Relaxed structures: I4/m Hf5Te4(110) on P63/mmc CuS(0001)

3 cells of Hf5Te4(110) on 7 of CuS(0001), with [001] along [11-20]; the film is strained by +0.6% and −0.5% in the plane and +0.2% along its normal. The learned potential PET-MAD placed the film on the substrate, for up to three pairs of terminations. DFT then relaxed up to 6 Å on each side of the interface, with the rest of the substrate held and the rest of the film rigid, and the same atoms of each slab alone.

The interface (42 Cu, 30 Hf, 42 S and 24 Te atoms), relaxed in r2SCAN+rVV10:
138
Lattice="3.755 0 0 -1.8775 22.7633 0 0 0 43.2" pbc="T T F"
S 1.871 1.079 7.184
Cu -0.006 2.163 7.169
S -0.006 4.331 7.184
Cu 1.872 5.415 7.169
S 1.871 7.583 7.184
Cu -0.006 8.667 7.169
S -0.006 10.834 7.184
Cu 1.872 11.919 7.169
S 1.871 14.086 7.184
Cu -0.006 15.171 7.169
S -0.006 17.338 7.184
Cu 1.872 18.423 7.169
S 1.872 20.59 7.184
Cu -0.006 21.674 7.169
Cu 1.881 1.081 9.459
Cu 0.003 4.333 9.459
Cu 1.881 7.585 9.459
Cu 0.003 10.836 9.459
Cu 1.881 14.088 9.459
Cu 0.003 17.34 9.459
Cu 1.881 20.592 9.459
S 1.879 3.248 10.2
S 0.002 6.5 10.2
S 1.879 9.752 10.2
S 0.002 13.004 10.2
S 1.879 16.256 10.2
S 0.002 19.508 10.2
S -1.876 22.76 10.2
S 0 0 12.297
S 1.877 3.252 12.297
S 0 6.504 12.297
S 1.878 9.756 12.297
S 0 13.008 12.297
S 1.877 16.259 12.297
S 0 19.511 12.297
Cu 0 2.168 12.992
Cu 1.877 5.42 12.992
Cu 0 8.672 12.992
Cu 1.878 11.924 12.992
Cu 0 15.176 12.992
Cu 1.877 18.427 12.992
Cu 0 21.679 12.992
Cu 1.877 1.084 15.315
S 0 2.168 15.315
Cu 0 4.336 15.315
S 1.877 5.42 15.315
Cu 1.878 7.588 15.315
S 0 8.672 15.315
Cu 0 10.84 15.315
S 1.878 11.924 15.315
Cu 1.877 14.092 15.315
S 0 15.176 15.315
Cu 0 17.343 15.315
S 1.877 18.427 15.315
Cu 1.877 20.595 15.315
S 0 21.679 15.315
Cu 0.297 2.116 17.599
Cu 0.329 8.733 17.644
Cu 1.784 18.308 17.636
Cu -0.097 21.615 17.613
Cu 1.81 5.233 17.702
Cu 1.753 11.793 17.66
Cu 0.373 15.315 17.676
S -0.055 13.063 18.121
S -0.035 6.5 18.224
S -0.051 19.456 18.255
S 1.787 22.686 18.273
S 2.171 3.059 18.386
S 2.207 9.708 18.478
S 2.251 16.281 18.555
Cu 2.57 4.456 20.146
Cu 1.442 14.642 20.142
Cu 1.432 8.191 20.24
S -0.525 13.238 20.173
Cu 1.532 1.639 20.305
S -0.541 6.748 20.278
Cu 2.572 11.068 20.339
S 3.354 0.215 20.353
S -0.412 19.567 20.357
Cu -1.175 17.372 20.67
Cu 1.454 20.763 20.878
S 0.684 3.543 21.191
S 0.786 10.084 21.421
S 0.732 16.381 21.453
Hf 0.675 18.128 23.088
Hf 2.583 10.618 23.191
Te 0.713 12.889 23.427
Te -1.225 20.427 23.41
Hf 0.728 3.225 23.546
Te 2.599 5.439 23.573
Te 2.596 1.093 24.159
Te 0.695 8.642 24.296
Te -1.181 16.244 24.29
Hf 2.581 13.619 25.538
Hf 0.681 21.219 25.533
Hf 0.711 6.099 25.648
Hf 2.59 3.609 26.035
Hf 0.704 11.186 25.964
Hf -1.195 18.777 25.966
Hf 0.711 1.113 26.403
Hf 0.698 16.35 26.437
Hf 2.579 8.779 26.471
Te 0.702 13.739 27.734
Te -1.186 21.316 27.742
Te 2.584 6.18 27.815
Hf 0.701 4.052 28.428
Hf 2.578 11.64 28.428
Hf 0.701 19.228 28.428
Te 2.578 1.83 28.535
Te 0.701 9.418 28.535
Te -1.177 17.005 28.535
Te 0.699 5.408 30.992
Te 2.576 12.995 30.992
Te 0.699 20.583 30.992
Hf 2.575 3.189 31.104
Hf 0.697 10.777 31.104
Hf -1.18 18.365 31.104
Te 0.7 1.089 31.79
Te 2.577 8.677 31.79
Te 0.7 16.265 31.79
Hf 2.576 6.087 33.119
Hf 0.699 13.675 33.119
Hf -1.179 21.263 33.119
Hf 0.696 3.635 33.482
Hf 2.574 11.222 33.482
Hf 0.696 18.81 33.482
Hf 2.578 1.178 34.009
Hf 0.7 8.766 34.009
Hf -1.177 16.354 34.009
Te 0.697 6.225 35.375
Te 2.574 13.812 35.375
Te 0.697 21.4 35.375
Hf 2.573 4.081 35.673
Hf 0.696 11.669 35.673
Hf -1.182 19.257 35.673
Te 0.699 1.943 36.103
Te 2.576 9.531 36.103
Te 0.699 17.119 36.103

The strained slab of I4/m Hf5Te4(110) alone (30 Hf and 24 Te atoms), relaxed in r2SCAN+rVV10:
54
Lattice="3.755 0 0 -1.8775 22.7633 0 0 0 25.92" pbc="T T F"
Te 2.581 5.328 6.641
Te 0.704 12.916 6.641
Te -1.174 20.504 6.641
Hf 0.704 3.173 7.056
Hf 2.581 10.761 7.056
Hf 0.704 18.348 7.056
Te 2.581 1.051 7.362
Te 0.703 8.639 7.362
Te -1.174 16.227 7.362
Hf 0.704 6.129 8.743
Hf 2.581 13.717 8.743
Hf 0.703 21.304 8.743
Hf 2.581 3.608 9.241
Hf 0.704 11.196 9.241
Hf -1.174 18.784 9.241
Hf 0.704 1.137 9.596
Hf 2.581 8.725 9.596
Hf 0.704 16.313 9.596
Te 2.581 6.162 10.934
Te 0.704 13.749 10.934
Te -1.174 21.337 10.934
Hf 0.704 4.057 11.622
Hf 2.581 11.645 11.622
Hf 0.704 19.233 11.622
Te 2.581 1.835 11.729
Te 0.704 9.422 11.729
Te -1.174 17.01 11.729
Te 0.702 5.412 14.186
Te 2.579 13 14.186
Te 0.702 20.588 14.186
Hf 2.578 3.194 14.298
Hf 0.7 10.782 14.298
Hf -1.177 18.37 14.298
Te 0.703 1.094 14.983
Te 2.58 8.682 14.983
Te 0.703 16.269 14.983
Hf 2.579 6.092 16.313
Hf 0.702 13.68 16.313
Hf -1.176 21.267 16.313
Hf 0.699 3.639 16.675
Hf 2.576 11.227 16.675
Hf 0.699 18.815 16.675
Hf 2.581 1.183 17.203
Hf 0.703 8.771 17.203
Hf -1.174 16.358 17.203
Te 0.7 6.23 18.569
Te 2.577 13.817 18.569
Te 0.7 21.405 18.569
Hf 2.576 4.086 18.867
Hf 0.698 11.674 18.867
Hf -1.179 19.262 18.867
Te 0.702 1.948 19.297
Te 2.579 9.536 19.297
Te 0.702 17.123 19.297

The interface (42 Cu, 30 Hf, 42 S and 24 Te atoms), relaxed in r2SCAN+rVV10:
138
Lattice="3.755 0 0 -1.8775 22.7633 0 0 0 43.2" pbc="T T F"
Cu -0.025 2.156 7.251
Cu 1.852 5.408 7.251
Cu -0.025 8.659 7.251
Cu 1.852 11.911 7.251
Cu -0.025 15.163 7.251
Cu 1.852 18.415 7.251
Cu -0.025 21.667 7.251
S 1.854 3.238 7.449
S -0.024 6.49 7.449
S 1.853 9.742 7.449
S -0.024 12.994 7.449
S 1.853 16.246 7.449
S -0.024 19.498 7.449
S 1.853 22.75 7.449
S 3.732 0.001 9.636
S 1.854 3.253 9.636
S -0.023 6.505 9.636
S 1.854 9.757 9.636
S -0.023 13.009 9.636
S 1.854 16.26 9.636
S -0.023 19.512 9.636
Cu 1.853 1.084 10.323
Cu -0.024 4.336 10.323
Cu 1.853 7.588 10.323
Cu -0.024 10.84 10.323
Cu 1.853 14.092 10.323
Cu -0.024 17.344 10.323
Cu 1.853 20.596 10.323
S 1.877 1.084 12.631
Cu 0 2.168 12.631
S 0 4.336 12.631
Cu 1.877 5.42 12.631
S 1.878 7.588 12.631
Cu 0 8.672 12.631
S 0 10.84 12.631
Cu 1.878 11.924 12.631
S 1.877 14.092 12.631
Cu 0 15.176 12.631
S 0 17.343 12.631
Cu 1.877 18.427 12.631
S 1.877 20.595 12.631
Cu 0 21.679 12.631
Cu 1.877 1.084 14.954
Cu 0 4.336 14.954
Cu 1.878 7.588 14.954
Cu 0 10.84 14.954
Cu 1.877 14.092 14.954
Cu 0 17.343 14.954
Cu 1.877 20.595 14.954
S 0 0 15.649
S 1.877 3.252 15.649
S 0 6.504 15.649
S 1.878 9.756 15.649
S 0 13.008 15.649
S 1.877 16.259 15.649
S 0 19.511 15.649
S 1.874 16.286 17.742
S 1.875 3.225 17.772
S 0 6.555 17.768
S 1.876 9.777 17.756
S -0.002 13.021 17.765
S -0.002 19.49 17.757
S 1.876 22.758 17.768
Cu 1.878 5.432 18.416
Cu -0.004 15.194 18.354
Cu -0.001 21.654 18.412
Cu -0.003 2.123 18.545
Cu -0.002 8.73 18.464
Cu 1.876 11.949 18.487
Cu 1.875 18.464 18.499
Cu 0.004 4.283 19.802
Cu 1.88 20.753 20.001
S 0.006 15.361 20.578
S 0.005 8.661 20.691
Cu 1.884 14.158 20.728
S 0.002 21.69 20.748
S 1.882 5.252 20.818
Cu 1.883 1.139 20.852
Cu 1.883 7.545 20.919
S 1.881 11.927 20.856
S 1.88 18.691 20.917
S 0.005 2.315 20.991
Cu 0.003 17.492 21.001
Cu 0.003 10.77 21.462
Hf 0.003 4.427 22.643
Hf 0.004 19.802 22.602
Hf 1.88 12.153 23.34
Te 1.878 6.72 23.539
Te 0.002 14.322 23.479
Te 1.88 21.905 23.473
Te 1.881 2.597 24.035
Te 0.003 10.081 24.108
Te 1.882 17.798 24.102
Hf 1.879 15.154 25.48
Hf 0.002 22.742 25.49
Hf 0.001 7.518 25.564
Hf 1.881 5.01 25.907
Hf 0.003 12.598 25.936
Hf 1.881 20.224 25.889
Hf 0.003 2.605 26.265
Hf 1.88 10.141 26.324
Hf 0.004 17.8 26.309
Te 0.003 0.009 27.683
Te 1.879 7.587 27.734
Te 0.002 15.178 27.668
Hf 0.002 5.471 28.331
Hf 1.88 13.059 28.331
Hf 0.002 20.647 28.331
Te 1.88 3.249 28.438
Te 0.002 10.837 28.438
Te 1.88 18.425 28.438
Te 0.001 6.827 30.895
Te 1.878 14.414 30.895
Te 0.001 22.002 30.895
Hf 1.877 4.609 31.007
Hf -0.001 12.197 31.007
Hf 1.876 19.784 31.007
Te 0.002 2.508 31.692
Te 1.879 10.096 31.692
Te 0.001 17.684 31.692
Hf 1.878 7.506 33.022
Hf 0 15.094 33.022
Hf 1.878 22.682 33.022
Hf -0.002 5.054 33.385
Hf 1.875 12.642 33.385
Hf -0.002 20.229 33.385
Hf 1.88 2.597 33.912
Hf 0.002 10.185 33.912
Hf 1.88 17.773 33.912
Te 1.876 0.056 35.278
Te -0.001 7.644 35.278
Te 1.876 15.232 35.278
Hf 1.875 5.501 35.576
Hf -0.003 13.088 35.576
Hf 1.875 20.676 35.576
Te 0.001 3.362 36.006
Te 1.878 10.95 36.006
Te 0.001 18.538 36.006
